Relaxed crystal structures

Tb3OsCl3 (P21/m), relaxed in r2SCAN+rVV10:
{"group": "P2_1/m", "cell": {"a": 8.071, "b": 4.038, "c": 11.504, "beta": 90.46}, "sites": [["Tb", "2e", 0.1031, 0.25, 0.1665], ["Tb", "2e", 0.162, 0.25, 0.6519], ["Tb", "2e", 0.7267, 0.25, 0.6004], ["Os", "2e", 0.0459, 0.25, 0.4039], ["Cl", "2e", 0.1245, 0.25, 0.9064], ["Cl", "2e", 0.5562, 0.25, 0.3729], ["Cl", "2e", 0.6673, 0.25, 0.849]]}

Y3BCl3 (I4132), relaxed in r2SCAN+rVV10:
{"group": "I4_132", "cell": {"a": 10.814}, "sites": [["Y", "24g", 0.125, 0.111, 0.361], ["B", "8a", 0.125, 0.125, 0.125], ["Cl", "24h", 0.125, 0.3827, 0.8673]]}

La3SCl3 (I4132), relaxed in r2SCAN+rVV10:
{"group": "I4_132", "cell": {"a": 11.533}, "sites": [["La", "24g", 0.125, 0.1178, 0.3678], ["S", "8a", 0.125, 0.125, 0.125], ["Cl", "24h", 0.125, 0.3843, 0.8657]]}

Pr3RuCl3 (Pnma), relaxed in r2SCAN+rVV10:
{"group": "Pnma", "cell": {"a": 14.252, "b": 4.018, "c": 12.415}, "sites": [["Pr", "4c", 0.0906, 0.25, 0.1602], ["Pr", "4c", 0.0985, 0.25, 0.6732], ["Pr", "4c", 0.3534, 0.25, 0.9126], ["Ru", "4c", 0.0143, 0.25, 0.4027], ["Cl", "4c", 0.0482, 0.25, 0.9021], ["Cl", "4c", 0.266, 0.25, 0.2798], ["Cl", "4c", 0.2828, 0.25, 0.5555]]}

Sc3NCl3 (R-3), relaxed in r2SCAN+rVV10:
{"group": "R-3", "cell": {"a": 5.864, "c": 26.364}, "sites": [["Sc", "18f", 0, 0.3516, 0.0458], ["N", "6c", 0, 0, 0.3333], ["Cl", "18f", 0.0001, 0.6734, 0.1083]]}

La3ZnCl3 (I4132), relaxed in r2SCAN+rVV10:
{"group": "I4_132", "cell": {"a": 11.866}, "sites": [["La", "24g", 0.125, 0.125, 0.375], ["Zn", "8a", 0.125, 0.125, 0.125], ["Cl", "24h", 0.125, 0.3812, 0.8688]]}

La3SCl3 (Pm-3m), relaxed in r2SCAN+rVV10:
{"group": "Pm-3m", "cell": {"a": 5.795}, "sites": [["La", "3c", 0, 0.5, 0.5], ["S", "1b", 0.5, 0.5, 0.5], ["Cl", "3d", 0.5, 0, 0]]}
